Relaxed structures: C2/c CaAl4O7(110) on P4/nmm SnO(001)

2 cells of CaAl4O7(110) on 6 of SnO(001), with [1-12] along [120]; the film is strained by +4.7% and +0.3% in the plane and −1.8% along its normal. The learned potential PET-MAD placed the film on the substrate, for up to three pairs of terminations. DFT then relaxed up to 6 Å on each side of the interface, with the rest of the substrate held and the rest of the film rigid, and the same atoms of each slab alone.

The interface (48 Al, 12 Ca, 144 O and 60 Sn atoms), relaxed in r2SCAN+rVV10:
264
Lattice="3.7972 7.5945 0 -7.5945 7.5945 0 0 0 57.6" pbc="T T F"
Sn -0.005 1.901 6.744
Sn -3.802 5.698 6.744
Sn -0.005 5.698 6.744
Sn -3.802 9.496 6.744
Sn -0.005 9.496 6.744
Sn -3.802 13.293 6.744
O -0.006 3.801 7.906
O -1.905 5.699 7.907
O 1.892 5.699 7.907
O -3.803 7.598 7.906
O -0.006 7.598 7.906
O 3.792 7.598 7.906
O -5.702 9.496 7.907
O -1.905 9.496 7.907
O 1.892 9.496 7.907
O -3.803 11.395 7.906
O -0.006 11.395 7.906
O -1.905 13.294 7.907
Sn -1.903 3.8 9.059
Sn 1.894 3.801 9.059
Sn -5.7 7.598 9.059
Sn -1.903 7.598 9.059
Sn 1.894 7.598 9.059
Sn -1.903 11.395 9.059
Sn 0 1.899 11.65
Sn -3.797 5.696 11.65
Sn 0 5.696 11.65
Sn -3.797 9.493 11.65
Sn 0 9.493 11.65
Sn -3.797 13.29 11.65
O 0 0 12.802
O -1.899 1.899 12.802
O -3.797 3.797 12.802
O 0 3.797 12.802
O -5.696 5.696 12.802
O -1.899 5.696 12.802
O 1.899 5.696 12.802
O -3.797 7.595 12.802
O 0 7.595 12.802
O -5.696 9.493 12.802
O -1.899 9.493 12.802
O -3.797 11.392 12.802
Sn -1.899 3.797 13.954
Sn 1.899 3.797 13.954
Sn -5.696 7.594 13.954
Sn -1.899 7.595 13.954
Sn 1.899 7.595 13.954
Sn -1.899 11.392 13.954
Sn 0 1.899 16.421
Sn -3.797 5.696 16.421
Sn 0 5.696 16.421
Sn -3.797 9.493 16.421
Sn 0 9.493 16.421
Sn -3.797 13.29 16.421
O 0 0 17.573
O -1.899 1.899 17.573
O -3.797 3.797 17.573
O 0 3.797 17.573
O -5.696 5.696 17.573
O -1.899 5.696 17.573
O 1.899 5.696 17.573
O -3.797 7.595 17.573
O 0 7.595 17.573
O -5.696 9.493 17.573
O -1.899 9.493 17.573
O -3.797 11.392 17.573
Sn -1.899 3.797 18.724
Sn 1.899 3.797 18.724
Sn -5.696 7.594 18.724
Sn -1.899 7.595 18.724
Sn 1.899 7.595 18.724
Sn -1.899 11.392 18.724
Sn 0 1.899 21.192
Sn -3.797 5.696 21.192
Sn 0 5.696 21.192
Sn -3.797 9.493 21.192
Sn 0 9.493 21.192
Sn -3.797 13.29 21.192
O 0 0 22.343
O -1.899 1.899 22.343
O -3.797 3.797 22.343
O 0 3.797 22.343
O -5.696 5.696 22.343
O -1.899 5.696 22.343
O 1.899 5.696 22.343
O -3.797 7.595 22.343
O 0 7.595 22.343
O -5.696 9.493 22.343
O -1.899 9.493 22.343
O -3.797 11.392 22.343
Sn -1.899 3.797 23.495
Sn 1.899 3.797 23.495
Sn -5.696 7.594 23.495
Sn -1.899 7.595 23.495
Sn 1.899 7.595 23.495
Sn -1.899 11.392 23.495
Sn -3.75 13.331 26.05
Sn 0.041 1.951 26.072
Sn 0.078 5.623 26.141
Sn -0.057 9.407 26.178
Sn -3.895 9.261 26.267
Sn -3.979 5.854 26.421
O 3.548 7.672 26.895
O -3.604 11.238 26.934
O -2.004 2.058 27.249
O 2.03 5.562 27.217
O -5.741 9.628 27.198
O -1.947 5.675 27.29
O 0.124 7.471 27.291
O -0.173 11.482 27.446
O -0.023 3.882 27.451
O -1.816 9.291 27.475
O -2.09 13.327 27.615
O -3.854 7.487 27.929
Sn -1.962 3.831 28.329
Sn 2.051 7.549 28.336
Sn -2.091 11.31 28.316
Sn -5.671 11.34 28.449
Sn -1.72 7.461 28.612
Sn -5.57 7.247 29.237
O 0.295 2.401 30.562
Al -3.053 10.678 30.736
Al -1.244 3.104 30.831
O -1.611 9.728 30.782
O -4.571 6.249 30.888
O 1.101 6.272 31.124
O -4.332 9.563 31.152
O 1.38 9.56 31.391
Ca 2.693 7.646 31.603
Ca -2.812 7.768 31.716
Al -5.997 9.836 31.737
O -2.986 12.058 31.833
O -1.109 4.465 31.92
Al -0.28 9.782 31.912
Al -5.15 5.242 32.224
Al 0.536 5.208 32.311
O -0.165 11.495 32.537
O 1.753 3.844 32.579
O -6.569 8.491 32.693
O -0.903 8.516 32.924
Al -4.251 12.125 33.148
Al -2.374 4.549 33.187
O -2.776 6.233 33.412
O 2.978 6.209 33.431
O -5.574 5.903 33.801
O 0.094 5.834 33.918
Al -6.041 7.57 34.056
Al -0.317 7.508 34.18
O -1.827 3.598 34.521
O -3.671 11.181 34.487
O 1.291 8.225 34.639
O -4.418 8.259 34.585
Al -3.202 6.972 34.937
Al 2.527 6.954 34.933
O -7.266 7.685 35.385
Al 1.355 9.847 35.421
Al -4.339 9.864 35.408
O -1.592 7.633 35.454
Ca 0.094 4.443 35.791
Ca -1.805 12.037 35.791
O -5.991 10.129 35.991
O -0.295 10.129 35.991
O -3.763 5.934 36.184
O 1.933 5.934 36.184
Al 0.4 1.386 36.625
Al -1.498 8.98 36.625
O -1.248 2.02 36.714
O -3.147 9.614 36.714
O -1.434 4.853 37.625
O -3.333 12.447 37.625
Al -3.083 5.487 37.714
Al 2.613 5.487 37.714
O -6.513 8.533 38.154
O -0.818 8.533 38.154
O -4.286 4.338 38.347
O 1.409 4.338 38.347
Ca -4.675 10.025 38.547
Ca 1.021 10.025 38.547
Al -0.243 4.617 38.922
O -2.969 6.788 38.947
O 2.727 6.788 38.947
Al -2.142 12.212 38.922
Al -7.065 7.51 39.431
Al -1.369 7.51 39.431
O -5.83 6.228 39.725
O -0.134 6.228 39.725
O -0.921 3.287 39.81
O -2.82 10.882 39.81
Al -4.221 6.92 40.237
Al 1.475 6.92 40.237
O -4.667 8.602 40.449
O 1.028 8.602 40.449
O 0.067 0.667 40.945
O -1.831 8.261 40.945
Al -0.377 2.35 41.158
Al -2.276 9.944 41.158
O -3.678 5.982 41.585
O 2.018 5.982 41.585
O 1.231 3.041 41.67
O -0.668 10.635 41.67
Al -5.128 9.354 41.964
Al 0.568 9.354 41.964
O -1.629 2.481 42.447
O -3.528 10.076 42.447
Al -4.356 4.652 42.473
Al 1.339 4.652 42.473
Ca -1.823 6.839 42.847
Ca -3.722 14.434 42.847
O -0.313 4.931 43.047
O -2.212 12.526 43.047
O -5.68 8.33 43.24
O 0.016 8.33 43.24
Al -1.516 3.782 43.681
Al -3.415 11.377 43.681
O -3.165 4.416 43.77
O -5.064 12.011 43.77
O -3.351 7.25 44.681
O 2.345 7.25 44.681
Al -5 7.884 44.77
Al 0.696 7.884 44.77
O -0.836 3.335 45.21
O -2.735 10.93 45.21
O -6.203 6.735 45.403
O -0.507 6.735 45.403
Ca -4.694 4.827 45.603
Ca 1.002 4.827 45.603
Al -2.155 7.026 45.981
O -4.902 9.184 45.998
O 0.794 9.184 45.998
Al -4.053 14.62 45.981
Al -1.4 2.305 46.467
Al -3.299 9.9 46.467
O -0.162 1.038 46.787
O -2.061 8.632 46.787
O -2.822 5.716 46.905
O -4.72 13.311 46.905
Al -6.147 9.336 47.307
Al -0.451 9.336 47.307
O 0.999 3.429 47.498
O -0.9 11.024 47.498
O -1.876 3.069 47.957
O -3.775 10.663 47.957
Al -2.236 4.746 48.207
Al -4.135 12.341 48.207
O -5.611 8.389 48.649
O 0.085 8.389 48.649
O -0.667 5.451 48.828
O -2.565 13.045 48.828
Al 0.507 4.042 49.09
Al -1.392 11.636 49.09
O -3.517 4.81 49.519
O 2.179 4.81 49.519
Al -6.262 7.1 49.618
Al -0.567 7.1 49.618
Ca -3.629 9.32 49.871
Ca 2.067 9.32 49.871
O -2.228 7.335 50.162
O 3.467 7.335 50.162
O -0.064 2.974 50.259
O -1.963 10.569 50.259
Al -3.531 6.286 50.395
Al 2.164 6.286 50.395
O -4.983 7.003 50.825
O 0.713 7.003 50.825

The strained slab of C2/c CaAl4O7(110) alone (48 Al, 12 Ca and 84 O atoms), relaxed in r2SCAN+rVV10:
144
Lattice="3.7972 7.5945 0 -7.5945 7.5945 0 0 0 33.6" pbc="T T F"
O 0.347 2.282 6.671
O -1.552 9.877 6.671
Al -1.106 2.98 7.111
Al -3.004 10.575 7.111
O -4.549 6.269 7.239
O 1.147 6.269 7.239
O -4.311 9.53 7.328
O 1.385 9.53 7.328
Ca -2.924 7.548 7.643
Ca 2.772 7.548 7.642
Al -5.972 9.767 7.879
Al -0.276 9.767 7.879
O -1.114 4.457 7.982
O -3.013 12.052 7.982
Al -5.139 5.221 8.414
Al 0.557 5.221 8.414
O 1.731 3.817 8.68
O -0.168 11.412 8.68
O -6.619 8.478 8.854
O -0.923 8.478 8.854
Al -2.394 4.526 9.291
Al -4.293 12.12 9.291
O -2.753 6.203 9.542
O 2.943 6.203 9.542
O -5.627 5.841 10
O 0.069 5.841 9.999
Al -6.071 7.528 10.191
Al -0.375 7.528 10.191
O -1.802 3.553 10.59
O -3.701 11.147 10.59
O -4.46 8.232 10.708
O 1.236 8.232 10.708
Al -3.222 6.966 11.034
Al 2.474 6.967 11.034
O -7.314 7.679 11.5
O -1.618 7.679 11.5
Al -4.368 9.838 11.517
Al 1.327 9.838 11.517
Ca 0.069 4.441 11.895
Ca -1.83 12.036 11.895
O -6.016 10.128 12.095
O -0.32 10.128 12.095
O -3.788 5.932 12.287
O 1.908 5.932 12.287
Al 0.375 1.384 12.728
Al -1.523 8.979 12.728
O -1.273 2.018 12.817
O -3.172 9.612 12.817
O -1.459 4.851 13.728
O -3.358 12.446 13.728
Al -3.108 5.486 13.817
Al 2.588 5.486 13.817
O -6.539 8.532 14.258
O -0.843 8.532 14.258
O -4.311 4.337 14.45
O 1.384 4.337 14.45
Ca -4.7 10.024 14.651
Ca 0.995 10.024 14.651
Al -0.268 4.616 15.025
Al -2.167 12.21 15.025
O -2.994 6.786 15.05
O 2.701 6.786 15.05
Al -7.09 7.508 15.534
Al -1.394 7.508 15.534
O -5.855 6.227 15.828
O -0.159 6.227 15.828
O -0.946 3.286 15.913
O -2.845 10.88 15.913
Al -4.246 6.918 16.34
Al 1.45 6.918 16.34
O -4.693 8.601 16.552
O 1.003 8.601 16.552
O 0.042 0.665 17.048
O -1.857 8.26 17.048
Al -0.403 2.348 17.261
Al -2.301 9.943 17.261
O -3.703 5.981 17.688
O 1.993 5.981 17.688
O 1.206 3.039 17.773
O -0.693 10.633 17.773
Al -5.153 9.352 18.067
Al 0.543 9.352 18.067
O -1.654 2.48 18.55
Al -4.381 4.65 18.576
Al 1.314 4.65 18.576
O -3.553 10.074 18.55
Ca -1.848 6.838 18.951
Ca -3.747 14.432 18.951
O -0.338 4.93 19.15
O -2.237 12.524 19.15
O -5.705 8.329 19.343
O -0.009 8.329 19.343
Al -1.542 3.781 19.784
Al -3.44 11.375 19.784
O -3.19 4.415 19.873
O -5.089 12.009 19.873
O -3.376 7.248 20.784
O 2.319 7.248 20.784
Al -5.025 7.882 20.873
Al 0.671 7.882 20.873
O -0.861 3.334 21.314
O -2.76 10.928 21.314
O -6.228 6.733 21.506
O -0.532 6.733 21.506
Ca -4.719 4.826 21.706
Ca 0.977 4.826 21.706
Al -2.18 7.024 22.084
O -4.927 9.182 22.101
O 0.769 9.182 22.101
Al -4.078 14.619 22.084
Al -1.425 2.304 22.57
Al -3.324 9.898 22.57
O -0.187 1.036 22.89
O -2.086 8.631 22.89
O -2.847 5.715 23.008
O 2.849 5.715 23.008
Al -6.172 9.335 23.41
Al -0.476 9.335 23.41
O 0.974 3.428 23.601
O -0.925 11.022 23.601
O -1.901 3.067 24.06
O -3.8 10.662 24.06
Al -2.261 4.745 24.311
Al -4.16 12.339 24.311
O -5.636 8.387 24.752
O 0.06 8.387 24.752
O -0.692 5.449 24.931
O -2.59 13.043 24.931
Al 0.482 4.04 25.193
Al -1.417 11.635 25.193
O -3.542 4.808 25.622
O 2.154 4.808 25.622
Al -6.287 7.098 25.721
Al -0.592 7.098 25.721
Ca -3.654 9.318 25.974
Ca 2.042 9.318 25.974
O -2.253 7.333 26.265
O 3.442 7.333 26.265
O -0.089 2.973 26.362
O -1.988 10.567 26.362
Al -3.557 6.284 26.498
Al 2.139 6.284 26.498
O -5.008 7.001 26.928
O 0.687 7.001 26.928
